Relaxed structures from a DFT study of these cases:
- MoCl5 adsorbed on a full inhibitor layer of 1,3-dimethylimidazol-2-ylidene (bound by IMe → C5H7N2* + ½ H2; 3.4 per nm²) on bare TiN(100)
- MoCl5 adsorbed on a full inhibitor layer of 1,3-dimethylimidazol-2-ylidene (bound by IMe → C5H7N2* + ½ H2; 3.4 per nm²), less one molecule per cell, on bare TiN(100)

They can include metastable forms and reference structures, such as a clean host or a free molecule. Learned potentials proposed many of the starting structures, and made any amorphous part.

A slab (C25H35N90Ti80), relaxed in r2SCAN+rVV10 with the first 80 atoms held:
230
Lattice="13.3585 0 0 0 13.3585 0 0 0 25" pbc="T T F"
N 0 0 6
N 6.679 0 6
Ti 4.676 0.668 6
Ti 11.355 0.668 6
N 2.672 1.336 6
N 9.351 1.336 6
Ti 0.668 2.004 6
Ti 7.347 2.004 6
N 5.343 2.672 6
N 12.023 2.672 6
Ti 3.34 3.34 6
Ti 10.019 3.34 6
N 1.336 4.008 6
N 8.015 4.008 6
Ti 6.011 4.676 6
Ti 12.691 4.676 6
N 4.008 5.343 6
N 10.687 5.343 6
Ti 2.004 6.011 6
Ti 8.683 6.011 6
N 0 6.679 6
N 6.679 6.679 6
Ti 4.676 7.347 6
Ti 11.355 7.347 6
N 2.672 8.015 6
N 9.351 8.015 6
Ti 0.668 8.683 6
Ti 7.347 8.683 6
N 5.343 9.351 6
N 12.023 9.351 6
Ti 3.34 10.019 6
Ti 10.019 10.019 6
N 1.336 10.687 6
N 8.015 10.687 6
Ti 6.011 11.355 6
Ti 12.691 11.355 6
N 4.008 12.023 6
N 10.687 12.023 6
Ti 2.004 12.691 6
Ti 8.683 12.691 6
Ti 0 0 8.112
Ti 6.679 0 8.112
N 4.676 0.668 8.112
N 11.355 0.668 8.112
Ti 2.672 1.336 8.112
Ti 9.351 1.336 8.112
N 0.668 2.004 8.112
N 7.347 2.004 8.112
Ti 5.343 2.672 8.112
Ti 12.023 2.672 8.112
N 3.34 3.34 8.112
N 10.019 3.34 8.112
Ti 1.336 4.008 8.112
Ti 8.015 4.008 8.112
N 6.011 4.676 8.112
N 12.691 4.676 8.112
Ti 4.008 5.343 8.112
Ti 10.687 5.343 8.112
N 2.004 6.011 8.112
N 8.683 6.011 8.112
Ti 0 6.679 8.112
Ti 6.679 6.679 8.112
N 4.676 7.347 8.112
N 11.355 7.347 8.112
Ti 2.672 8.015 8.112
Ti 9.351 8.015 8.112
N 0.668 8.683 8.112
N 7.347 8.683 8.112
Ti 5.343 9.351 8.112
Ti 12.023 9.351 8.112
N 3.34 10.019 8.112
N 10.019 10.019 8.112
Ti 1.336 10.687 8.112
Ti 8.015 10.687 8.112
N 6.011 11.355 8.112
N 12.691 11.355 8.112
Ti 4.008 12.023 8.112
Ti 10.687 12.023 8.112
N 2.004 12.691 8.112
N 8.683 12.691 8.112
Ti 4.691 0.659 10.245
Ti 11.378 0.653 10.25
N 9.349 1.332 10.239
Ti 7.308 1.986 10.231
N 12.023 2.662 10.243
Ti 10.051 3.331 10.226
Ti 3.35 3.357 10.248
N 1.339 3.998 10.245
N 8.012 3.999 10.239
Ti 12.704 4.645 10.22
Ti 5.976 4.652 10.226
N 4.005 5.339 10.232
N 10.689 5.342 10.237
Ti 2.018 5.974 10.229
Ti 8.674 6.013 10.215
N 0.006 6.681 10.233
N 6.676 6.68 10.236
Ti 4.666 7.319 10.227
Ti 11.348 7.346 10.217
N 2.675 8.014 10.235
N 9.353 8.023 10.231
Ti 0.686 8.714 10.229
Ti 7.365 8.714 10.225
N 5.344 9.355 10.236
N 12.024 9.357 10.233
Ti 3.336 10.057 10.223
Ti 10.013 10.051 10.237
N 1.335 10.69 10.241
N 8.013 10.694 10.236
Ti 6.02 11.392 10.239
Ti 12.7 11.375 10.248
N 4.007 12.031 10.246
N 10.69 12.028 10.244
Ti 8.675 12.67 10.243
N 0.006 0.003 10.25
N 6.684 0.002 10.252
N 2.668 1.333 10.254
Ti 0.643 2.012 10.258
N 5.332 2.663 10.251
Ti 1.989 12.665 10.256
Ti 2.667 1.331 12.239
Ti 9.352 1.345 12.216
Ti 8.017 4.013 12.216
Ti 10.678 5.353 12.222
Ti 6.684 6.681 12.215
Ti 13.357 6.683 12.207
Ti 2.677 8.007 12.216
Ti 9.35 8.012 12.22
Ti 5.351 9.346 12.21
Ti 12.026 9.342 12.217
N 3.322 3.327 12.347
N 6.035 4.681 12.333
N 12.681 4.707 12.312
N 3.361 9.989 12.318
N 6.004 11.348 12.323
N 12.688 11.329 12.348
N 8.698 12.705 12.322
N 4.666 0.665 12.382
N 11.334 0.681 12.353
N 0.677 2.002 12.369
N 7.357 2.018 12.372
Ti 5.342 2.688 12.435
Ti 12.025 2.694 12.388
N 10.005 3.352 12.37
Ti 1.323 4.012 12.417
Ti 4.014 5.349 12.369
N 1.996 6.028 12.354
N 8.68 6.014 12.396
N 11.357 7.346 12.397
N 4.685 7.358 12.369
N 0.667 8.664 12.373
N 7.346 8.672 12.373
N 10.029 10.002 12.371
Ti 1.357 10.671 12.383
Ti 8.018 10.682 12.372
Ti 4.001 12.008 12.424
Ti 10.69 12.021 12.418
N 2.009 12.698 12.37
Ti 13.336 13.349 12.396
Ti 6.676 13.355 12.428
H 10.184 1.274 14.644
C 12.204 2.988 14.619
C 1.062 4.201 14.63
C 4.162 5.173 14.587
H 12.447 10.078 14.638
C 1.687 10.622 14.616
C 7.845 10.883 14.594
C 3.993 11.654 14.633
C 10.784 12.082 14.64
C 6.94 13.238 14.637
C 13.046 13.208 14.622
C 5.208 2.872 14.656
H 1.641 1.8 14.789
H 1.021 5.282 14.824
H 2.248 7.229 14.774
H 3.867 7.984 14.806
H 8.076 8.047 14.837
H 9.688 8.81 14.816
H 4.838 10.979 14.828
H 2.472 0.225 14.928
H 7.71 0.62 14.893
H 4.595 2.036 15.02
H 10.677 11.067 15.042
H 9.913 12.627 15.019
H 6.207 2.735 15.092
H 9.276 2.733 15.142
H 13.054 8.466 15.126
H 6.029 0.192 15.157
H 1.925 3.833 15.197
N 7.359 11.969 15.249
H 4.211 12.565 15.203
N 13.22 3.628 15.255
N 4.651 4.097 15.255
C 3.175 7.335 15.348
N 2.811 11.039 15.256
N 11.974 12.673 15.266
C 1.783 0.917 15.413
C 10.057 2.024 15.425
C 8.757 8.702 15.383
C 12.966 9.516 15.416
N 0.504 0.269 15.627
N 11.326 2.69 15.62
N 3.77 6.033 15.572
N 8.158 10.004 15.591
N 0.907 10.117 15.616
H 9.773 1.51 16.343
H 2.941 7.795 16.306
H 12.388 9.598 16.337
H 2.193 1.226 16.373
H 8.985 8.257 16.35
C 12.974 3.724 16.61
C 4.55 4.281 16.619
C 2.724 10.802 16.613
C 7.367 11.765 16.613
C 12.131 12.76 16.637
C 11.776 3.134 16.843
C 3.994 5.501 16.823
C 1.523 10.219 16.845
C 7.871 10.525 16.834
C 13.323 0.004 16.865
H 4.89 3.534 17.315
H 0.319 4.192 17.277
H 3.523 11.074 17.282
H 11.377 12.393 17.312
H 7.014 12.518 17.296
H 3.75 6.033 17.727
H 8.039 9.974 17.743
H 0.468 0.268 17.779
H 11.223 2.973 17.753
H 1.048 9.897 17.756
